Relaxed structures: R-3m RbLaS2(0001) on I-42d CuPN2(110)

6 cells of RbLaS2(0001) on 4 of CuPN2(110), with [1-100] along [001]; the film is strained by +3.1% and −2.3% in the plane and −0.2% along its normal. The learned potential PET-MAD placed the film on the substrate, for up to three pairs of terminations. DFT then relaxed up to 6 Å on each side of the interface, with the rest of the substrate held and the rest of the film rigid, and the same atoms of each slab alone.

The interface (48 Cu, 18 La, 96 N, 48 P, 18 Rb and 36 S atoms), relaxed in r2SCAN+rVV10:
264
Lattice="-5.9265 4.8645 0 -7.9856 -9.729 0 0 0 56" pbc="T T F"
N -11.764 -6.481 6.702
N -6.804 -6.481 6.702
N -7.771 -1.616 6.702
N -2.811 -1.616 6.702
Cu -8.216 -7.653 6.994
Cu -9.183 -2.788 6.994
Cu -4.224 -2.788 6.994
Cu -5.191 2.076 6.994
N -9.9 -4.523 7.468
N -4.941 -4.523 7.468
N -5.907 0.342 7.468
N -0.948 0.342 7.468
P -11.354 -5.272 7.558
P -6.395 -5.272 7.558
P -7.362 -0.407 7.558
P -2.402 -0.407 7.558
Cu -10.912 -7.226 8.505
Cu -5.952 -7.226 8.505
N -12.365 -4.361 8.499
N -7.405 -4.361 8.499
Cu -6.919 -2.361 8.505
Cu -1.959 -2.361 8.505
N -8.372 0.503 8.499
N -3.413 0.503 8.499
P -8.961 -4.87 8.773
P -4.001 -4.87 8.773
P -4.968 -0.005 8.773
P -0.008 -0.005 8.773
N -9.046 -6.489 9.039
N -10.013 -1.625 9.039
N -5.053 -1.625 9.039
N -6.02 3.24 9.039
N -8.577 -8.916 10.094
N -9.544 -4.052 10.094
N -4.584 -4.052 10.094
N -5.551 0.813 10.094
P -8.467 -7.292 10.335
Cu -11.436 -4.881 10.317
Cu -6.476 -4.881 10.317
P -9.434 -2.427 10.335
P -4.475 -2.427 10.335
Cu -7.443 -0.016 10.317
Cu -2.483 -0.016 10.317
P -5.441 2.437 10.335
N -6.885 -6.9 10.567
N -7.852 -2.035 10.567
N -2.893 -2.035 10.567
N -3.859 2.829 10.567
N -9.371 -6.888 11.655
N -10.338 -2.023 11.655
N -5.378 -2.023 11.655
N -6.345 2.841 11.655
P -5.989 -7.297 11.888
Cu -8.952 -4.864 11.888
Cu -3.993 -4.864 11.888
P -6.956 -2.432 11.888
P -1.996 -2.432 11.888
Cu -4.96 0 11.888
Cu 0 0 11.888
P -2.963 2.432 11.888
N -12.004 -4.05 12.155
N -7.044 -4.051 12.155
N -8.011 0.814 12.155
N -3.052 0.814 12.155
N -11.521 -6.483 13.195
N -6.561 -6.483 13.195
N -7.528 -1.618 13.195
N -2.568 -1.618 13.195
Cu -8.469 -7.297 13.461
P -11.432 -4.864 13.461
P -6.473 -4.864 13.461
Cu -9.436 -2.432 13.461
Cu -4.476 -2.432 13.461
P -7.439 0 13.461
P -2.48 0 13.461
Cu -5.443 2.432 13.461
N -9.862 -4.462 13.728
N -4.903 -4.462 13.728
N -5.87 0.402 13.728
N -0.91 0.402 13.728
N -12.342 -4.462 14.768
N -7.383 -4.462 14.768
N -8.349 0.402 14.768
N -3.39 0.402 14.768
Cu -5.989 -7.297 15.035
P -8.952 -4.864 15.035
P -3.993 -4.864 15.035
Cu -6.956 -2.432 15.035
Cu -1.996 -2.432 15.035
P -4.96 0 15.035
P 0 0 15.035
Cu -2.963 2.432 15.035
N -9.041 -6.483 15.301
N -10.008 -1.618 15.301
N -5.048 -1.618 15.301
N -6.015 3.246 15.301
N -8.557 -8.915 16.342
N -9.524 -4.05 16.342
N -4.565 -4.051 16.342
N -5.531 0.814 16.342
P -8.469 -7.297 16.608
Cu -11.432 -4.864 16.608
Cu -6.473 -4.864 16.608
P -9.436 -2.432 16.608
P -4.476 -2.432 16.608
Cu -7.439 0 16.608
Cu -2.48 0 16.608
P -5.443 2.432 16.608
N -6.899 -6.895 16.875
N -7.866 -2.03 16.875
N -2.906 -2.03 16.875
N -3.873 2.834 16.875
N -9.379 -6.895 17.915
N -10.346 -2.03 17.915
N -5.386 -2.03 17.915
N -6.353 2.834 17.915
P -5.989 -7.297 18.181
Cu -8.952 -4.864 18.181
Cu -3.993 -4.864 18.181
P -6.956 -2.432 18.181
P -1.996 -2.432 18.181
Cu -4.96 0 18.181
Cu 0 0 18.181
P -2.963 2.432 18.181
N -12.004 -4.05 18.448
N -7.044 -4.051 18.448
N -8.011 0.814 18.448
N -3.052 0.814 18.448
N -11.521 -6.483 19.488
N -6.561 -6.483 19.488
N -7.528 -1.618 19.488
N -2.568 -1.618 19.488
Cu -8.464 -7.287 19.742
Cu -5.441 2.441 19.744
P -11.419 -4.859 19.756
P -6.463 -4.857 19.757
Cu -9.438 -2.414 19.765
Cu -4.486 -2.41 19.765
P -7.437 0.003 19.76
P -2.477 0.003 19.757
N -9.845 -4.459 20
N -4.887 -4.455 20.003
N -5.86 0.413 19.997
N -0.9 0.408 19.999
N -12.32 -4.459 21.077
N -7.357 -4.458 21.076
N -8.331 0.414 21.079
N -3.376 0.405 21.079
P -13.899 -4.858 21.307
P -8.936 -4.844 21.325
P -3.985 -4.841 21.331
Cu -11.867 -2.443 21.308
P -4.966 0.015 21.322
Cu -7.905 2.409 21.315
Cu -2.927 2.404 21.311
Cu -6.976 -2.44 21.355
N -9.038 -6.476 21.571
N -10.002 -1.6 21.599
N -5.08 -1.601 21.579
N -6.016 3.254 21.571
N -8.562 -8.925 22.612
N -9.52 -4.042 22.614
N -4.577 -4.023 22.618
N -5.534 0.831 22.612
P -8.461 -7.309 22.874
P -9.365 -2.422 22.907
P -4.538 -2.413 22.922
P -5.446 2.435 22.889
Cu -6.376 -4.877 23.074
N -2.944 -1.91 23.137
Cu -2.483 0.073 23.122
N -6.9 -6.848 23.163
Cu -11.359 -4.808 23.159
N -7.821 -1.961 23.17
Cu -7.419 0.047 23.191
N -3.886 2.943 23.182
P -11.788 -2.865 24.105
P -7.847 2.047 24.06
P -2.843 2.022 24.088
N -9.377 -6.95 24.195
N -10.342 -2.103 24.225
N -6.386 2.799 24.199
N -5.373 -2.031 24.256
P -6.962 -2.552 24.625
Cu -5.72 4.606 24.605
Cu -8.465 -5.297 24.701
Cu -9.762 -0.288 24.668
N -7.044 -4.137 24.759
Cu -4.509 -0.41 24.804
N -12.209 -4.054 25.026
N -8.3 0.86 24.953
N -3.26 0.904 25.084
Rb -9.687 -3.308 27.15
Rb -4.314 3.065 27.192
Rb -6.972 -0.155 27.273
S -9.978 -5.826 29.257
S -7.334 -2.587 29.326
S -0.28 -0.245 29.334
S -4.655 0.654 29.321
S -5.603 -6.703 29.352
S -2.951 -3.47 29.382
La -7.582 -5.096 30.709
La -4.92 -1.851 30.742
La -2.242 1.391 30.703
La -11.894 -4.267 30.824
La -9.242 -1.023 30.87
La -6.571 2.225 30.863
S -7.939 -7.515 32.303
S -5.292 -4.268 32.327
S -9.534 -3.509 32.349
S -2.615 -1.013 32.319
S -4.189 2.994 32.341
S -6.866 -0.25 32.364
Rb -5.564 -6.749 34.589
Rb -9.858 -5.938 34.589
Rb -2.902 -3.506 34.589
Rb -7.197 -2.695 34.589
Rb -0.24 -0.263 34.589
Rb -4.535 0.548 34.589
S -7.55 -5.12 36.862
S -11.844 -4.309 36.862
S -4.888 -1.877 36.862
S -9.182 -1.066 36.862
S -2.226 1.366 36.862
S -6.521 2.177 36.862
La -7.884 -7.559 38.385
La -5.222 -4.316 38.385
La -9.516 -3.505 38.385
La -2.56 -1.073 38.385
La -6.854 -0.262 38.385
La -4.192 2.981 38.385
S -5.555 -6.756 39.909
S -9.849 -5.945 39.909
S -2.893 -3.513 39.909
S -7.187 -2.702 39.909
S -0.231 -0.27 39.909
S -4.525 0.541 39.909
Rb -7.54 -5.127 42.18
Rb -11.834 -4.317 42.18
Rb -4.878 -1.884 42.18
Rb -9.172 -1.074 42.18
Rb -2.216 1.359 42.18
Rb -6.51 2.169 42.18
S -7.831 -7.603 44.413
S -5.169 -4.36 44.413
S -9.515 -3.505 44.403
S -2.507 -1.117 44.413
S -6.854 -0.262 44.403
S -4.192 2.981 44.403
La -9.795 -5.989 45.869
La -7.133 -2.746 45.869
La -4.471 0.497 45.869
La -11.467 -1.905 45.994
La -8.805 1.338 45.994
La -6.143 4.581 45.994
S -7.5 -5.155 47.408
S -4.838 -1.912 47.408
S -2.176 1.331 47.408
S -11.73 -4.4 47.478
S -9.068 -1.157 47.478
S -6.406 2.086 47.478
Rb -9.377 -3.62 49.417
Rb -6.715 -0.377 49.417
Rb -4.053 2.866 49.417

The strained slab of R-3m RbLaS2(0001) alone (18 La, 18 Rb and 36 S atoms), relaxed in r2SCAN+rVV10:
72
Lattice="-5.9265 4.8645 0 -7.9856 -9.729 0 0 0 35.84" pbc="T T F"
Rb -9.698 -3.373 6.885
Rb -7.036 -0.13 6.885
Rb -4.373 3.113 6.885
S -10 -5.838 8.786
S -7.338 -2.595 8.785
S -4.676 0.648 8.786
S -5.63 -6.711 8.874
S -2.968 -3.468 8.874
S -0.306 -0.225 8.874
La -7.592 -5.1 10.275
La -4.931 -1.857 10.275
La -2.268 1.386 10.275
La -11.927 -4.256 10.414
La -9.266 -1.013 10.413
La -6.604 2.23 10.414
S -7.968 -7.506 11.85
S -5.307 -4.263 11.85
S -9.536 -3.505 11.873
S -2.644 -1.02 11.85
S -6.874 -0.262 11.873
S -4.212 2.981 11.873
Rb -5.59 -6.745 14.124
Rb -9.884 -5.935 14.124
Rb -2.928 -3.502 14.124
Rb -7.222 -2.692 14.124
Rb -0.266 -0.259 14.124
Rb -4.56 0.551 14.124
S -7.575 -5.117 16.397
S -11.87 -4.306 16.397
S -4.913 -1.874 16.397
S -9.208 -1.063 16.397
S -2.252 1.369 16.397
S -6.546 2.18 16.397
La -7.909 -7.556 17.92
La -5.247 -4.313 17.92
La -9.541 -3.502 17.92
La -2.585 -1.07 17.92
La -6.879 -0.259 17.92
La -4.217 2.984 17.92
S -5.58 -6.752 19.444
S -9.874 -5.942 19.444
S -2.918 -3.509 19.444
S -7.212 -2.699 19.444
S -0.256 -0.266 19.444
S -4.551 0.544 19.444
Rb -7.565 -5.124 21.715
Rb -11.859 -4.313 21.715
Rb -4.903 -1.881 21.715
Rb -9.197 -1.07 21.715
Rb -2.241 1.362 21.715
Rb -6.535 2.173 21.715
S -7.856 -7.599 23.949
S -5.194 -4.356 23.949
S -9.541 -3.502 23.938
S -2.533 -1.113 23.949
S -6.879 -0.259 23.938
S -4.217 2.984 23.938
La -9.82 -5.986 25.404
La -7.158 -2.743 25.404
La -4.496 0.5 25.404
La -5.566 -6.766 25.529
La -2.904 -3.522 25.529
La -0.242 -0.28 25.529
S -7.526 -5.152 26.944
S -4.864 -1.909 26.944
S -2.202 1.334 26.944
S -11.755 -4.396 27.013
S -9.093 -1.153 27.013
S -6.431 2.09 27.013
Rb -9.402 -3.617 28.953
Rb -6.74 -0.374 28.953
Rb -4.078 2.869 28.953
